Relaxed structures from a DFT study of Sn(NMe2)4 adsorbed on fluorinated β-Ga2O3(010), with 2.9 terminal F and 8.7 bridging F per nm²

They can include metastable forms and reference structures, such as a clean host or a free molecule. Learned potentials proposed many of the starting structures, and made any amorphous part.

A slab (C8F32Ga48H24N4O56Sn), relaxed in r2SCAN+rVV10 with the first 48 atoms held:
173
Lattice="11.595 0 0 -2.9132 11.8541 0 0 0 34" pbc="T T F"
F 0.421 1.846 5.002
F 6.207 1.847 5.006
F 2.45 10.017 5.001
F 8.243 10.016 5
F 1.438 5.93 5.186
F 7.235 5.929 5.186
F 4.337 5.929 5.371
F 10.134 5.93 5.371
Ga 0.072 5.023 6.224
Ga 5.868 5.022 6.224
Ga 2.802 6.839 6.224
Ga 8.6 6.838 6.224
F 1.545 0.019 6.572
F 7.342 0.02 6.572
Ga 1.179 1.976 6.566
Ga 6.975 1.976 6.567
O 1.456 3.825 6.609
F 4.438 3.794 6.647
O 7.253 3.825 6.608
F 10.237 3.793 6.646
O 1.418 8.035 6.608
O 7.216 8.034 6.609
F -1.565 8.067 6.646
F 4.232 8.066 6.645
Ga 1.692 9.885 6.566
Ga 7.489 9.884 6.566
F 1.327 11.842 6.574
F 7.125 11.844 6.573
O 0.003 5.939 7.832
O 2.871 5.923 7.832
O 5.801 5.938 7.832
O 8.669 5.922 7.832
O 2.711 2.022 7.922
O 8.508 2.022 7.923
Ga 2.882 4.02 7.894
Ga 8.68 4.019 7.893
Ga -0.009 7.841 7.893
Ga 5.79 7.84 7.894
O 0.161 9.838 7.921
O 5.959 9.839 7.92
Ga 4.268 1.071 8.055
Ga 10.066 1.071 8.054
O 0.104 1.823 8.086
O 5.9 1.823 8.087
O 2.77 10.037 8.085
O 8.567 10.038 8.085
Ga -1.396 10.79 8.053
Ga 4.402 10.79 8.053
Ga -0.035 4.841 9.313
Ga 5.755 4.845 9.328
Ga 2.905 7.019 9.31
Ga 8.72 7.011 9.316
O 4.147 3.973 9.392
O 9.953 3.963 9.377
O -1.281 7.908 9.374
O 4.519 7.886 9.372
O 7.329 3.84 9.471
O 1.542 3.85 9.476
O 1.339 8.03 9.47
O 7.139 7.998 9.459
O 4.264 0.09 9.625
O 10.068 0.058 9.584
Ga 1.347 1.869 9.564
Ga 7.127 1.851 9.563
Ga 1.524 10.031 9.566
Ga 7.33 10.001 9.552
O -1.39 11.814 9.574
O 4.418 11.797 9.581
O 0.036 5.886 10.839
O 8.609 5.976 10.846
Ga 2.984 4.089 10.931
Ga 8.764 4.065 10.887
O 5.85 5.832 10.891
O 2.797 6.008 10.853
Ga -0.1 7.811 10.891
Ga 5.717 7.751 10.87
O 2.796 2.086 11.024
O 8.59 2.08 10.982
O 0.088 9.809 10.993
O 5.899 9.759 10.967
Ga 10.173 1.084 11.119
O 5.972 1.937 11.094
O 0.172 1.979 11.074
O 8.524 9.882 11.056
O 2.682 9.952 11.087
Ga -1.486 10.797 11.111
Ga 4.325 10.757 11.106
Ga 4.361 1.065 11.228
Ga 2.822 7.075 12.342
O 4.48 7.761 12.329
O 9.972 4.131 12.398
Ga 5.784 4.808 12.434
Ga 0.016 4.86 12.351
Ga 8.63 6.973 12.379
O -1.347 7.753 12.373
O 1.572 3.939 12.514
O 7.376 3.9 12.545
O 4.127 4.138 12.462
O 7.082 7.931 12.488
O 1.244 7.972 12.496
Ga 7.254 9.92 12.521
O 1.455 0.031 12.599
Ga 1.473 1.939 12.565
Ga 7.26 1.856 12.55
Ga 1.442 10.021 12.607
O 4.412 11.808 12.606
O 7.234 11.818 12.587
O 4.326 0.072 12.81
F -0.145 2.137 13.749
F 3.022 9.6 13.697
F 5.779 2.064 13.785
O 8.683 2.081 13.825
F 0.095 5.933 13.84
Ga 5.554 7.863 13.841
F 8.793 9.702 13.815
Ga 8.841 3.947 13.878
F 8.619 5.947 13.891
F 5.957 5.961 13.876
F 2.864 6.055 13.856
Ga -0.234 7.917 13.856
O 5.894 9.689 13.866
O 0.001 9.762 13.851
O 2.802 2.183 13.951
Ga 2.952 4.071 14.03
Ga 10.061 0.88 14.187
Ga 4.51 10.847 14.19
Ga -1.403 10.951 14.185
Ga 4.239 1.075 14.472
F 11.573 0.02 15.07
F 4.495 4.096 15.162
F 3.176 11.544 15.163
F 5.901 11.815 15.265
F -0.231 11.852 15.313
F 4.755 7.747 15.41
H -0.034 4.242 15.498
F -0.732 7.7 15.524
F 9.221 4.097 15.586
H 0.744 2.66 15.766
N 2.049 4.319 15.839
H 6.243 3.033 15.93
H 1.214 6.267 15.924
C 0.727 3.706 16.063
H 6.826 1.386 16.223
H 2.967 6.211 16.229
N 4.711 1.6 16.374
C 2.019 5.702 16.394
C 6.108 2.14 16.527
H 5.198 5.887 16.647
Sn 3.532 3.31 17.048
H 0.454 3.773 17.118
H 2.486 11.646 17.231
H 1.721 0.818 17.316
H 0.728 11.836 17.272
C 4.586 0.499 17.378
H 6.583 5.069 17.394
H 1.811 5.662 17.468
H 6.276 2.384 17.578
C 5.584 5.492 17.583
C 1.468 1.34 18.238
H 0.415 1.649 18.155
N 4.675 4.522 18.173
H 5.708 6.335 18.273
H 4.649 0.917 18.385
N 2.346 2.468 18.477
H 1.531 0.618 19.065
H 0.818 3.643 19.384
H 6.214 3.654 19.361
C 5.177 4.018 19.439
C 1.854 3.309 19.553
H 2.476 4.197 19.676
H 4.559 3.203 19.817
H 5.177 4.82 20.188
H 1.863 2.758 20.504
